Relaxed crystal structures

Hf24GaGe15 (Imm2), relaxed in r2SCAN:
{"group": "Imm2", "cell": {"a": 10.089, "b": 14.78, "c": 10.063}, "sites": [["Hf", "4c", 0.2502, 0, 0], ["Hf", "4c", 0.2505, 0, 0.4996], ["Hf", "4d", 0, 0.1242, 0.0788], ["Hf", "4d", 0, 0.1243, 0.4198], ["Hf", "4d", 0, 0.3748, 0.0801], ["Hf", "4d", 0, 0.3747, 0.4199], ["Hf", "8e", 0.1696, 0.3752, 0.7493], ["Hf", "8e", 0.1713, 0.1255, 0.7502], ["Hf", "8e", 0.2498, 0.2498, 0.9996], ["Ga", "2a", 0, 0, 0.6207], ["Ge", "2a", 0, 0, 0.8768], ["Ge", "2b", 0, 0.5, 0.6185], ["Ge", "2b", 0, 0.5, 0.8805], ["Ge", "4c", 0.1308, 0, 0.2499], ["Ge", "4c", 0.3691, 0, 0.7499], ["Ge", "4d", 0, 0.2493, 0.6189], ["Ge", "4d", 0, 0.2501, 0.8805], ["Ge", "8e", 0.1304, 0.2494, 0.2497]]}

Hf24VGe15 (Imm2), relaxed in r2SCAN:
{"group": "Imm2", "cell": {"a": 10.098, "b": 14.725, "c": 10.121}, "sites": [["Hf", "4c", 0.2475, 0, 0], ["Hf", "4c", 0.251, 0, 0.4981], ["Hf", "4d", 0, 0.1225, 0.0801], ["Hf", "4d", 0, 0.1241, 0.4189], ["Hf", "4d", 0, 0.3743, 0.0793], ["Hf", "4d", 0, 0.374, 0.4185], ["Hf", "8e", 0.1686, 0.375, 0.7506], ["Hf", "8e", 0.1709, 0.1248, 0.7475], ["Hf", "8e", 0.2493, 0.2486, 0.4995], ["V", "2a", 0, 0, 0.8722], ["Ge", "2a", 0, 0, 0.6195], ["Ge", "2b", 0, 0.5, 0.6176], ["Ge", "2b", 0, 0.5, 0.8811], ["Ge", "4c", 0.1323, 0, 0.2517], ["Ge", "4c", 0.3713, 0, 0.7493], ["Ge", "4d", 0, 0.2476, 0.8806], ["Ge", "4d", 0, 0.2504, 0.6174], ["Ge", "8e", 0.1308, 0.2496, 0.2488]]}

Hf24FeGe15 (Imm2), relaxed in r2SCAN:
{"group": "Imm2", "cell": {"a": 10.083, "b": 14.736, "c": 10.077}, "sites": [["Hf", "4c", 0.2467, 0, 0], ["Hf", "4c", 0.2508, 0, 0.4987], ["Hf", "4d", 0, 0.1221, 0.077], ["Hf", "4d", 0, 0.1239, 0.422], ["Hf", "4d", 0, 0.3738, 0.4195], ["Hf", "4d", 0, 0.3748, 0.0803], ["Hf", "8e", 0.1694, 0.1236, 0.7507], ["Hf", "8e", 0.1697, 0.3753, 0.7506], ["Hf", "8e", 0.2493, 0.2481, 0.5005], ["Fe", "2a", 0, 0, 0.8772], ["Ge", "2a", 0, 0, 0.6245], ["Ge", "2b", 0, 0.5, 0.6178], ["Ge", "2b", 0, 0.5, 0.8809], ["Ge", "4c", 0.1307, 0, 0.2513], ["Ge", "4c", 0.3703, 0, 0.7502], ["Ge", "4d", 0, 0.2492, 0.881], ["Ge", "4d", 0, 0.25, 0.6195], ["Ge", "8e", 0.1305, 0.2497, 0.2495]]}

Hf24VGe15 (Imm2), relaxed in PBEsol:
{"group": "Imm2", "cell": {"a": 10.034, "b": 14.556, "c": 10.06}, "sites": [["Hf", "4c", 0.2473, 0, 0], ["Hf", "4c", 0.2512, 0, 0.4981], ["Hf", "4d", 0, 0.122, 0.0784], ["Hf", "4d", 0, 0.1242, 0.4193], ["Hf", "4d", 0, 0.3744, 0.0788], ["Hf", "4d", 0, 0.3738, 0.4191], ["Hf", "8e", 0.1695, 0.3751, 0.7505], ["Hf", "8e", 0.17, 0.124, 0.7486], ["Hf", "8e", 0.2492, 0.2483, 0.4994], ["V", "2a", 0, 0, 0.8723], ["Ge", "2a", 0, 0, 0.6199], ["Ge", "2b", 0, 0.5, 0.6179], ["Ge", "2b", 0, 0.5, 0.8801], ["Ge", "4c", 0.1316, 0, 0.2518], ["Ge", "4c", 0.3717, 0, 0.7494], ["Ge", "4d", 0, 0.2481, 0.8802], ["Ge", "4d", 0, 0.2503, 0.6181], ["Ge", "8e", 0.1305, 0.2498, 0.2485]]}

Hf24Ge15Bi (Imm2), relaxed in r2SCAN:
{"group": "Imm2", "cell": {"a": 10.108, "b": 14.871, "c": 10.134}, "sites": [["Hf", "4c", 0.2428, 0, 0], ["Hf", "4c", 0.2492, 0, 0.4958], ["Hf", "4d", 0, 0.1236, 0.9154], ["Hf", "4d", 0, 0.1253, 0.5765], ["Hf", "4d", 0, 0.3705, 0.587], ["Hf", "4d", 0, 0.373, 0.9142], ["Hf", "8e", 0.1691, 0.1252, 0.2467], ["Hf", "8e", 0.1724, 0.3723, 0.2385], ["Hf", "8e", 0.2494, 0.2518, 0.4961], ["Ge", "2a", 0, 0, 0.1182], ["Ge", "2a", 0, 0, 0.3783], ["Ge", "2b", 0, 0.5, 0.1025], ["Ge", "4c", 0.1317, 0, 0.7457], ["Ge", "4c", 0.3683, 0, 0.247], ["Ge", "4d", 0, 0.2487, 0.1139], ["Ge", "4d", 0, 0.2514, 0.3771], ["Ge", "8e", 0.1316, 0.2494, 0.7475], ["Bi", "2b", 0, 0.5, 0.3792]]}

Hf24CrGe15 (Imm2), relaxed in r2SCAN:
{"group": "Imm2", "cell": {"a": 10.1, "b": 14.743, "c": 10.099}, "sites": [["Hf", "4c", 0.2474, 0, 0], ["Hf", "4c", 0.2508, 0, 0.4989], ["Hf", "4d", 0, 0.1232, 0.0801], ["Hf", "4d", 0, 0.124, 0.4212], ["Hf", "4d", 0, 0.3745, 0.0796], ["Hf", "4d", 0, 0.3743, 0.4188], ["Hf", "8e", 0.1689, 0.3752, 0.7508], ["Hf", "8e", 0.172, 0.1255, 0.748], ["Hf", "8e", 0.2494, 0.2486, 0.5002], ["Cr", "2a", 0, 0, 0.8748], ["Ge", "2a", 0, 0, 0.6233], ["Ge", "2b", 0, 0.5, 0.618], ["Ge", "2b", 0, 0.5, 0.8814], ["Ge", "4c", 0.1315, 0, 0.2517], ["Ge", "4c", 0.3705, 0, 0.7494], ["Ge", "4d", 0, 0.248, 0.8805], ["Ge", "4d", 0, 0.2505, 0.6185], ["Ge", "8e", 0.1304, 0.2492, 0.2495]]}

Hf24ZnGe15 (Imm2), relaxed in r2SCAN:
{"group": "Imm2", "cell": {"a": 10.113, "b": 14.714, "c": 10.073}, "sites": [["Hf", "4c", 0.2504, 0, 0], ["Hf", "4c", 0.2508, 0, 0.4988], ["Hf", "4d", 0, 0.1238, 0.0775], ["Hf", "4d", 0, 0.1236, 0.4193], ["Hf", "4d", 0, 0.3745, 0.4198], ["Hf", "4d", 0, 0.3747, 0.0797], ["Hf", "8e", 0.1697, 0.3752, 0.7487], ["Hf", "8e", 0.1724, 0.1254, 0.7504], ["Hf", "8e", 0.2497, 0.2497, 0.999], ["Zn", "2a", 0, 0, 0.6212], ["Ge", "2a", 0, 0, 0.8738], ["Ge", "2b", 0, 0.5, 0.6182], ["Ge", "2b", 0, 0.5, 0.8802], ["Ge", "4c", 0.1308, 0, 0.2496], ["Ge", "4c", 0.3693, 0, 0.7495], ["Ge", "4d", 0, 0.248, 0.6188], ["Ge", "4d", 0, 0.2501, 0.8799], ["Ge", "8e", 0.1302, 0.2492, 0.2494]]}

Hf24MnGe15 (Imm2), relaxed in r2SCAN:
{"group": "Imm2", "cell": {"a": 10.103, "b": 14.731, "c": 10.093}, "sites": [["Hf", "4c", 0.2483, 0, 0], ["Hf", "4c", 0.2504, 0, 0.4989], ["Hf", "4d", 0, 0.1228, 0.0803], ["Hf", "4d", 0, 0.1239, 0.4214], ["Hf", "4d", 0, 0.3744, 0.0796], ["Hf", "4d", 0, 0.3744, 0.419], ["Hf", "8e", 0.1691, 0.3753, 0.7508], ["Hf", "8e", 0.1721, 0.1253, 0.7483], ["Hf", "8e", 0.2493, 0.249, 0.5001], ["Mn", "2a", 0, 0, 0.8744], ["Ge", "2a", 0, 0, 0.6243], ["Ge", "2b", 0, 0.5, 0.6183], ["Ge", "2b", 0, 0.5, 0.8815], ["Ge", "4c", 0.1312, 0, 0.251], ["Ge", "4c", 0.3703, 0, 0.7496], ["Ge", "4d", 0, 0.2476, 0.8807], ["Ge", "4d", 0, 0.2505, 0.6188], ["Ge", "8e", 0.1303, 0.2492, 0.2496]]}

Hf24AlGe15 (Imm2), relaxed in r2SCAN:
{"group": "Imm2", "cell": {"a": 10.104, "b": 14.773, "c": 10.072}, "sites": [["Hf", "4c", 0.2502, 0, 0], ["Hf", "4c", 0.2506, 0, 0.4994], ["Hf", "4d", 0, 0.1239, 0.0789], ["Hf", "4d", 0, 0.124, 0.4187], ["Hf", "4d", 0, 0.3743, 0.4202], ["Hf", "4d", 0, 0.3748, 0.0801], ["Hf", "8e", 0.1692, 0.3751, 0.7489], ["Hf", "8e", 0.1726, 0.1262, 0.7512], ["Hf", "8e", 0.2497, 0.25, 0.9995], ["Al", "2a", 0, 0, 0.6239], ["Ge", "2a", 0, 0, 0.876], ["Ge", "2b", 0, 0.5, 0.618], ["Ge", "2b", 0, 0.5, 0.8803], ["Ge", "4c", 0.1313, 0, 0.2495], ["Ge", "4c", 0.3696, 0, 0.75], ["Ge", "4d", 0, 0.2484, 0.619], ["Ge", "4d", 0, 0.2502, 0.8808], ["Ge", "8e", 0.1302, 0.2491, 0.2496]]}
